Relaxed structures: F-43m InP(110) on Cmcm InVO4(001)

4 cells of InP(110) on 4 of InVO4(001), with [1-1-1] along [1-10]; the film is strained by +1.5% and −2.3% in the plane and +0.8% along its normal. The learned potential PET-MAD placed the film on the substrate, for up to three pairs of terminations. DFT then relaxed up to 6 Å on each side of the interface, with the rest of the substrate held and the rest of the film rigid, and the same atoms of each slab alone.

The interface (68 In, 96 O, 44 P and 24 V atoms), relaxed in r2SCAN+rVV10:
232
Lattice="-10.2185 0 0 3.745 -9.5075 0 0 0 56" pbc="T T F"
O -4.389 -8.549 6.606
O -6.261 -3.795 6.606
O 2.093 -8.237 6.782
O 0.221 -3.483 6.782
In -6.299 -9.046 7.04
In -8.171 -4.292 7.04
V -4.043 -7.768 8.201
V 1.291 -7.691 8.248
O -3.711 -6.135 8.237
V -5.916 -3.014 8.201
V -0.581 -2.938 8.248
O -5.584 -1.381 8.237
O 1.484 -5.88 8.274
O -0.389 -1.126 8.274
O -0.284 -8.213 8.353
O -2.157 -3.46 8.353
O -5.655 -8.043 8.851
O -7.527 -3.289 8.851
O -3.013 -8.536 9.242
O -4.885 -3.782 9.242
O 2.001 -8.315 9.607
O 0.129 -3.561 9.607
In -3.156 -4.763 9.802
In -5.029 -0.009 9.802
In 3.707 -9.493 10.139
In 1.834 -4.739 10.139
O -6.628 -5.889 10.35
O -1.47 -5.923 10.283
O -3.343 -1.17 10.283
O -8.501 -1.135 10.35
O -0.79 -8.252 11.603
O -4.168 -5.761 11.599
O -2.663 -3.499 11.603
O -6.041 -1.007 11.599
O -5.853 -8.222 11.735
V -0.74 -6.495 11.658
V -5.798 -6.442 11.669
O 0.912 -5.834 11.694
O -7.726 -3.468 11.735
V -7.67 -1.688 11.669
V -2.612 -1.742 11.658
O -0.961 -1.08 11.694
O -6.599 -5.943 13.034
O -1.49 -5.943 13.034
O -8.471 -1.19 13.034
O -3.362 -1.19 13.034
In -3.237 -4.754 13.318
In 1.873 -4.754 13.318
In -5.109 0 13.318
In 0 0 13.318
O -3.111 -8.318 13.602
O 1.998 -8.318 13.602
O -4.984 -3.564 13.602
O 0.125 -3.564 13.602
O -5.534 -8.454 14.973
O -0.425 -8.454 14.973
V -3.894 -7.785 14.973
V 1.215 -7.785 14.973
O -3.873 -6.014 14.973
O 1.236 -6.014 14.973
O -7.407 -3.7 14.973
O -2.297 -3.7 14.973
V -5.767 -3.031 14.973
V -0.657 -3.031 14.973
O -5.745 -1.26 14.973
O -0.636 -1.26 14.973
O -3.111 -8.318 16.344
O 1.998 -8.318 16.344
O -4.984 -3.564 16.344
O 0.125 -3.564 16.344
In -3.237 -4.754 16.628
In 1.873 -4.754 16.628
In -5.109 0 16.628
In 0 0 16.628
O -6.599 -5.943 16.912
O -1.49 -5.943 16.912
O -8.471 -1.19 16.912
O -3.362 -1.19 16.912
O -5.837 -8.247 18.284
O -0.728 -8.247 18.284
V -5.816 -6.476 18.284
V -0.707 -6.476 18.284
O -4.176 -5.808 18.284
O 0.933 -5.808 18.284
O -7.71 -3.494 18.284
O -2.6 -3.494 18.284
V -7.688 -1.723 18.284
V -2.579 -1.723 18.284
O -6.048 -1.054 18.284
O -0.939 -1.054 18.284
O -6.599 -5.943 19.655
O -1.49 -5.943 19.655
O -8.471 -1.19 19.655
O -3.362 -1.19 19.655
In -3.237 -4.754 19.939
In 1.873 -4.754 19.939
In -5.109 0 19.939
In 0 0 19.939
O -3.111 -8.318 20.222
O 1.998 -8.318 20.222
O -4.984 -3.564 20.222
O 0.125 -3.564 20.222
O -5.548 -8.476 21.598
O -0.433 -8.471 21.611
V -3.924 -7.795 21.573
V 1.207 -7.779 21.585
O -3.901 -6.019 21.561
O 1.29 -6.011 21.604
O -7.389 -3.684 21.577
O -2.291 -3.698 21.59
V -5.751 -3.034 21.59
V -0.639 -3.034 21.594
O -5.746 -1.264 21.598
O -0.64 -1.27 21.582
O 0.168 -3.557 22.945
O -3.141 -8.293 22.951
O 1.968 -8.339 22.953
O -4.971 -3.589 22.95
In -3.229 -4.782 23.181
In -8.242 -4.658 23.287
In -5.219 -0.027 23.273
In -0.087 -0.032 23.285
O -1.412 -5.874 23.468
O -8.556 -1.138 23.648
O -6.532 -5.844 23.705
O -3.565 -1.245 23.795
O 1.09 -5.995 24.636
V -0.498 -6.463 24.717
O -1.074 -1.283 24.737
O -5.839 -8.246 24.805
O -0.642 -8.231 24.773
O -3.999 -6.044 24.79
V -5.725 -6.583 24.948
O -7.691 -3.307 24.863
O -2.711 -3.613 24.96
V -2.62 -1.835 25.013
V -7.817 -1.646 25.035
O -6.261 -0.917 24.988
O -1.086 -5.854 26.244
In -3.111 -5.149 26.387
O -6.177 -6.159 26.545
O -8.885 -1.192 26.523
O -3.212 -1.308 26.598
In -0.883 -9.087 26.681
P -9.013 -0.31 27.857
P 1.01 -7.67 28.032
In -6.657 -7.584 28.008
P -6.034 -2.833 27.992
In -0.076 -5.43 28.282
In -3.658 -2.371 28.503
In -6.556 -0.373 28.47
P -2.509 -4.693 28.677
In 0.161 -1.514 30.002
P 0.984 -3.935 30.119
P -5.869 -6.407 30.198
In -6.659 -3.94 30.151
In 0.395 -8.485 30.37
In -3.368 -6.33 30.442
P -2.395 -1.325 30.377
P -2.165 -8.559 30.498
In 0.167 -4.986 32.326
P -5.88 -2.755 32.32
P -9.372 -0.392 32.273
In -6.534 -7.507 32.392
P -2.392 -5.03 32.402
In -3.324 -2.659 32.368
In -6.829 -0.384 32.439
P 1.151 -7.333 32.461
P -2.245 -8.627 34.469
In 0.307 -8.631 34.468
P -5.736 -6.251 34.469
In -3.184 -6.254 34.468
In -6.675 -3.877 34.468
P 0.992 -3.874 34.469
P -2.499 -1.497 34.469
In 0.053 -1.501 34.468
In -6.548 -7.443 36.567
P 1.119 -7.439 36.567
P -2.372 -5.062 36.567
In 0.18 -5.066 36.567
P -5.863 -2.685 36.567
In -3.311 -2.689 36.567
P -9.354 -0.308 36.567
In -6.802 -0.312 36.567
P -2.245 -8.627 38.665
In 0.307 -8.631 38.665
P -5.736 -6.251 38.665
In -3.184 -6.254 38.665
In -6.675 -3.877 38.665
P 0.992 -3.874 38.665
P -2.499 -1.497 38.665
In 0.053 -1.501 38.665
In -6.548 -7.443 40.763
P 1.119 -7.439 40.764
P -2.372 -5.062 40.764
In 0.18 -5.066 40.763
P -5.863 -2.685 40.764
In -3.311 -2.689 40.763
P -9.354 -0.308 40.764
In -6.802 -0.312 40.763
P -2.245 -8.627 42.862
In 0.307 -8.631 42.861
P -5.736 -6.251 42.862
In -3.184 -6.254 42.861
In -6.675 -3.877 42.861
P 0.992 -3.874 42.862
P -2.499 -1.497 42.862
In 0.053 -1.501 42.861
In -6.561 -7.464 44.924
In 0.167 -5.087 44.924
In -3.324 -2.71 44.924
In -6.815 -0.333 44.924
P 1.102 -7.467 44.984
P -2.389 -5.09 44.984
P -5.88 -2.713 44.984
P -9.371 -0.336 44.984
P -2.251 -8.639 47.034
P -5.741 -6.262 47.034
P 0.986 -3.885 47.034
P -2.505 -1.508 47.034
In 0.296 -8.649 47.129
In -3.195 -6.273 47.129
In -6.686 -3.896 47.129
In 0.042 -1.519 47.129
In -6.79 -7.79 48.728
In -0.063 -5.413 48.728
In -3.554 -3.037 48.728
In -7.045 -0.66 48.728
P 1.002 -7.604 49.372
P -2.489 -5.227 49.372
P -5.98 -2.85 49.372
P -9.47 -0.473 49.372

The strained slab of F-43m InP(110) alone (44 In and 44 P atoms), relaxed in r2SCAN+rVV10:
88
Lattice="-10.2185 0 0 3.745 -9.5075 0 0 0 34.56" pbc="T T F"
P 0.988 -7.606 6.563
P -2.503 -5.229 6.562
P -5.994 -2.852 6.562
P -9.485 -0.476 6.562
In -6.803 -7.793 7.214
In -0.076 -5.416 7.215
In -3.567 -3.04 7.214
In -7.058 -0.663 7.214
In 0.287 -8.636 8.804
In -3.204 -6.259 8.804
In -6.695 -3.882 8.804
In 0.033 -1.505 8.804
P -2.266 -8.634 8.914
P -5.757 -6.257 8.914
P 0.971 -3.879 8.914
P -2.52 -1.503 8.914
In -6.58 -7.464 11.016
P 1.082 -7.467 10.962
P -2.409 -5.09 10.962
In 0.148 -5.087 11.015
P -5.899 -2.713 10.962
In -3.343 -2.711 11.016
P -9.39 -0.336 10.962
In -6.834 -0.334 11.016
P -2.265 -8.63 13.085
In 0.287 -8.634 13.084
P -5.756 -6.253 13.085
In -3.204 -6.257 13.084
In -6.695 -3.88 13.084
P 0.972 -3.877 13.085
P -2.519 -1.5 13.085
In 0.033 -1.503 13.084
In -6.568 -7.446 15.182
P 1.099 -7.442 15.183
P -2.392 -5.065 15.183
In 0.16 -5.069 15.182
P -5.883 -2.688 15.183
In -3.331 -2.692 15.182
P -9.374 -0.311 15.183
In -6.822 -0.315 15.182
P -2.265 -8.63 17.281
In 0.287 -8.634 17.28
P -5.756 -6.253 17.281
In -3.204 -6.257 17.28
In -6.695 -3.88 17.28
P 0.972 -3.877 17.281
P -2.519 -1.5 17.281
In 0.033 -1.503 17.28
In -6.568 -7.446 19.379
P 1.099 -7.442 19.379
P -2.392 -5.065 19.379
In 0.16 -5.069 19.379
P -5.883 -2.688 19.379
In -3.331 -2.692 19.379
P -9.374 -0.311 19.379
In -6.822 -0.315 19.379
P -2.265 -8.63 21.478
In 0.287 -8.634 21.477
P -5.756 -6.253 21.478
In -3.204 -6.257 21.477
In -6.695 -3.88 21.477
P 0.972 -3.877 21.478
P -2.519 -1.5 21.478
In 0.033 -1.503 21.477
In -6.581 -7.467 23.539
In 0.147 -5.09 23.539
In -3.344 -2.713 23.539
In -6.835 -0.336 23.539
P 1.081 -7.47 23.6
P -2.409 -5.093 23.6
P -5.9 -2.716 23.6
P -9.391 -0.339 23.6
P -2.271 -8.642 25.649
P -5.762 -6.265 25.649
P 0.966 -3.888 25.649
P -2.525 -1.511 25.649
In 0.276 -8.652 25.744
In -3.215 -6.276 25.744
In -6.706 -3.899 25.744
In 0.022 -1.522 25.744
In -6.811 -7.793 27.343
In -0.083 -5.416 27.343
In -3.574 -3.039 27.343
In -7.065 -0.663 27.343
P 0.982 -7.606 27.987
P -2.509 -5.23 27.987
P -6 -2.853 27.987
P -9.491 -0.476 27.987
